Relaxed point defects in ZrSnO4 (P2/c)

Each is one defect in a periodic cell, named by the atoms that it adds and removes. Nearby atoms may have rearranged, and its site needn't be the most stable one. Unless it was free, the lattice is the bulk crystal's, which may come from another functional.

One O vacancy (O63Sn16Zr16, charge +1, atomic moments summing to 0.6 μB), loosely relaxed in r2SCAN:
95
Lattice="9.7502 -5.733 -0.101 -9.7502 -5.733 0.101 0.2041 -5.733 -10.4883" pbc="T T T"
O 1.538 -9.192 -10.161
O 6.439 -9.208 -10.167
O 1.494 -14.933 -10.128
O 6.185 -12.077 -10.108
O 1.298 -12.038 -10.102
O -3.364 -9.202 -10.079
O 1.308 -6.36 -10.073
O -3.573 -12.079 -10.004
Zr 0.162 -16.21 -9.212
Sn -2.235 -13.362 -9.167
Sn 2.569 -13.34 -9.162
Zr 0.185 -10.416 -9.209
Zr 5.06 -10.429 -9.234
Sn -2.267 -7.639 -9.154
Sn 2.628 -7.634 -9.211
Zr -4.698 -10.457 -9.119
O 3.949 -12.057 -8.353
O -0.917 -12.088 -8.299
O 3.704 -9.195 -8.273
O -0.953 -6.356 -8.288
O -1.095 -14.898 -8.206
O -5.825 -12.085 -8.214
O -1.188 -9.219 -8.213
O -6.101 -9.23 -8.146
O 6.391 -8.004 -7.574
O 1.27 -10.892 -7.452
O 6.147 -10.844 -7.496
O -3.42 -7.998 -7.472
O 1.472 -8.003 -7.523
O -3.621 -10.864 -7.376
O 1.243 -5.082 -7.447
Sn 2.56 -9.567 -6.588
Sn 7.468 -9.567 -6.641
Zr 5.035 -6.808 -6.598
Zr 0.003 -12.338 -6.477
Sn -2.35 -9.535 -6.531
Zr 0.119 -6.771 -6.547
Zr -4.753 -6.729 -6.517
Sn -7.117 -9.69 -6.439
O -1.021 -10.833 -5.651
O 3.868 -10.847 -5.722
O -6.192 -7.966 -5.655
O -0.996 -5.129 -5.67
O -1.217 -13.725 -5.591
O -5.836 -10.917 -5.575
O -1.245 -7.992 -5.602
O 3.655 -8.012 -5.644
O 6.312 -9.195 -4.951
O -8.352 -9.169 -4.88
O 1.414 -9.19 -4.902
O 6.11 -6.354 -4.866
O 1.203 -12.044 -4.826
O -3.474 -9.186 -4.837
O -3.685 -6.337 -4.77
O 1.228 -6.324 -4.835
Zr 4.947 -10.422 -3.99
Sn 2.52 -7.627 -3.958
Sn 7.394 -7.643 -3.987
Zr 0.115 -10.397 -3.854
Sn -7.239 -7.624 -3.896
Sn -2.38 -7.616 -3.903
Zr 0.077 -4.693 -3.942
Zr -4.756 -10.47 -3.84
O -1.028 -12.075 -3.057
O 3.835 -6.36 -3.079
O -1.052 -6.331 -3.067
O -6.167 -9.216 -2.992
O -1.293 -9.193 -2.984
O 3.591 -9.203 -3.013
O -5.928 -6.353 -3.017
O -1.271 -3.467 -2.965
O 1.358 -8.025 -2.286
O 6.25 -8.008 -2.306
O 1.379 -2.281 -2.309
O 1.165 -10.865 -2.171
O -3.51 -8.009 -2.212
O -3.73 -5.126 -2.153
O 1.161 -5.126 -2.221
O 6.044 -5.147 -2.223
Sn 2.477 -3.839 -1.366
Sn -2.41 -9.57 -1.283
Sn 2.465 -9.559 -1.311
Zr -4.857 -6.751 -1.271
Zr 0.023 -6.757 -1.33
Zr 4.893 -6.784 -1.332
Sn -2.427 -3.847 -1.28
Zr 0.026 -1.072 -1.319
O 3.784 -5.115 -0.489
O -1.109 -10.881 -0.448
O -1.323 -7.996 -0.376
O 3.512 -7.987 -0.361
O -5.983 -5.124 -0.362
O -1.115 -5.126 -0.426
O -6.196 -8.005 -0.323
O -1.326 -2.287 -0.345

O in place of one Sn atom (O65Sn15Zr16, charge -5, atomic moments summing to 0.9 μB), loosely relaxed in r2SCAN:
96
Lattice="9.7502 -5.733 -0.101 -9.7502 -5.733 0.101 0.2041 -5.733 -10.4883" pbc="T T T"
O 1.404 -15.005 -10.298
O 6.443 -11.94 -10.279
O 6.314 -9.167 -10.193
O 1.182 -12.002 -10.115
O 1.564 -9.221 -10.095
O -3.33 -9.15 -10.075
O 1.293 -6.349 -10.069
O -3.61 -12.053 -9.973
Zr 0.26 -16.069 -9.168
Sn -2.325 -13.38 -9.158
Zr 4.959 -10.558 -9.185
Zr 0.177 -10.522 -9.235
Sn 2.616 -7.601 -9.223
Zr -4.817 -10.285 -9.142
Sn -2.253 -7.606 -9.142
O 4.698 -12.569 -8.895
O -1.256 -14.976 -8.271
O -1.025 -12.094 -8.308
O -5.878 -11.99 -8.284
O 3.846 -8.953 -8.266
O -0.918 -6.352 -8.296
O -1.19 -9.197 -8.242
O -5.985 -9.255 -8.02
O 3.483 -11.346 -7.868
O 6.13 -10.825 -7.455
O 1.505 -8.026 -7.53
O 6.385 -7.959 -7.502
O -3.659 -10.843 -7.422
O 1.041 -10.769 -7.367
O -3.324 -7.965 -7.391
O 1.274 -5.2 -7.441
O 1.226 -13.922 -7.328
Sn 2.628 -9.678 -6.691
Zr 4.936 -6.752 -6.696
Zr -4.919 -6.733 -6.669
Zr 0.13 -12.519 -6.614
Sn -2.333 -9.581 -6.555
Sn 7.448 -9.573 -6.625
Zr 0.139 -6.82 -6.592
Sn -7.229 -9.542 -6.496
O 3.647 -8.026 -5.704
O 8.508 -8.021 -5.694
O -0.991 -5.152 -5.693
O -5.931 -10.889 -5.61
O -1.106 -10.884 -5.613
O 3.829 -10.881 -5.56
O -1.199 -8.048 -5.572
O -6.151 -7.986 -5.535
O 1.429 -9.249 -4.976
O 6.315 -9.255 -4.916
O 6.027 -6.396 -4.914
O 1.163 -12.122 -4.811
O -3.456 -9.261 -4.822
O -3.708 -6.412 -4.805
O 1.198 -6.408 -4.834
O 1.457 -3.57 -4.781
Zr 4.98 -10.521 -3.968
Zr 0.065 -10.425 -3.981
Sn 2.536 -7.708 -4.009
Sn 7.363 -7.638 -4.034
Zr -4.828 -10.501 -3.898
Sn -2.393 -7.664 -3.918
Zr 0.052 -4.789 -3.922
Sn -7.259 -7.657 -3.843
O -1.076 -12.097 -3.058
O 3.539 -9.325 -3.137
O -1.068 -6.39 -3.052
O 3.833 -6.419 -3.105
O -1.299 -9.239 -2.964
O -5.92 -6.42 -2.953
O -1.29 -3.498 -3.007
O -6.167 -9.247 -2.925
O 1.151 -10.876 -2.26
O 1.368 -8.021 -2.347
O 6.255 -8.004 -2.339
O 6.036 -5.124 -2.311
O -3.509 -8.007 -2.208
O 1.14 -5.146 -2.194
O 1.358 -2.266 -2.235
O -3.728 -5.142 -2.095
Sn -2.459 -9.606 -1.252
Sn 2.446 -9.562 -1.342
Zr 4.861 -6.8 -1.281
Sn 2.433 -3.85 -1.338
Sn -2.426 -3.809 -1.291
Zr 0.002 -0.968 -1.313
Zr -4.843 -6.778 -1.201
Zr 0.075 -6.832 -1.226
O 3.738 -8.208 -0.654
O -1.175 -5.131 -0.47
O 3.766 -5.117 -0.521
O -1.083 -10.841 -0.427
O -1.396 -8.005 -0.361
O -6.03 -5.184 -0.376
O -1.294 -2.274 -0.374
O -6.248 -7.995 -0.347
